Relaxed surfaces of O2Y2Pb3 (I4/mmm)

Miller indices refer to the conventional cell with roughly a = 4.0 Å, c = 19.6 Å. A slab's termination, or an adsorbate's site, needn't be the most stable one. Unless it was free, the lattice is the bulk crystal's, which may come from another functional.

A (001) slab (4 O, 6 Pb and 4 Y atoms), relaxed in r2SCAN with the first 6 atoms held:
14
Lattice="4.1117 0 0 0 4.1117 0 0 0 31.5268" pbc="T T F"
Pb 2.056 2.056 13.212
Pb 0 0 14.74
Y 2.056 2.056 16.787
O 2.056 0 17.781
O 0 2.056 17.781
Y 0 0 18.775
Y 0 0 7.851
O 2.056 0 8.655
O 0 2.056 8.655
Y 2.056 2.056 9.779
Pb 0 0 11.674
Pb 2.056 2.056 20.864
Pb 0 0 22.421
Pb 2.056 2.056 23.976

A (001) slab (8 O, 12 Pb and 8 Y atoms), relaxed in r2SCAN:
28
Lattice="4.1117 0 0 0 8.2233 0 0 0 33.5735" pbc="T T F"
Pb 0 0 7.491
Pb 2.056 1.917 8.885
Pb 2.056 6.307 8.885
Y 0 0 11.223
Y 0 4.112 11.166
O 2.056 0 12.238
O 0 2.075 12.199
O 2.056 4.112 12.16
O 0 6.149 12.199
Y 2.056 2.07 13.157
Y 2.056 6.153 13.157
Pb 0 0 15.247
Pb 0 4.112 15.244
Pb 2.056 2.053 16.787
Pb 2.056 6.17 16.787
Pb 0 0 18.327
Pb 0 4.112 18.33
Y 2.056 2.07 20.417
Y 2.056 6.153 20.417
O 2.056 0 21.336
O 0 2.075 21.375
O 2.056 4.112 21.414
O 0 6.149 21.375
Y 0 0 22.35
Y 0 4.112 22.407
Pb 2.056 1.917 24.689
Pb 2.056 6.307 24.689
Pb 0 0 26.082

A (109) slab (12 O, 18 Pb and 12 Y atoms), relaxed in r2SCAN with the first 14 atoms held:
42
Lattice="4.1117 0 0 -2.0558 20.6355 0 0 0 25.3214" pbc="T T F"
Y 2.056 7.471 11.314
O 2.056 9.755 11.295
Pb 2.056 16.631 11.291
Pb 0 19.151 11.75
Pb 0 1.035 12.21
O 0 7.912 12.206
Y 0 10.195 12.187
Y 2.056 3.785 13.135
O 2.056 6.068 13.116
Pb 2.056 12.945 13.112
Pb 0 15.464 13.571
O 0 4.225 14.026
Y 0 6.508 14.007
Pb 2.056 17.984 14.03
Pb 2.056 6.118 7.402
Pb 0 3.244 7.536
Y 2.056 14.8 7.862
O 2.056 16.96 7.938
Pb 0 8.289 8.341
O 0 15.107 8.587
Y 0 17.374 8.758
Pb 0 0.02 9.29
O 2.056 13.255 9.427
Y 2.056 10.948 9.503
Pb 0 5.219 9.907
Pb 2.056 2.508 9.966
O 0 11.479 10.296
Y 0 13.702 10.44
Y 2.056 0.277 14.882
O 2.056 2.501 15.025
Pb 2.056 8.76 15.415
Pb 0 11.472 15.355
Y 0 3.032 15.819
O 0 0.725 15.895
Pb 2.056 13.96 16.031
Y 0 17.241 16.564
O 0 19.508 16.734
Pb 2.056 5.691 16.98
O 2.056 17.656 17.384
Y 2.056 19.815 17.459
Pb 2.056 10.736 17.785
Pb 0 7.861 17.919
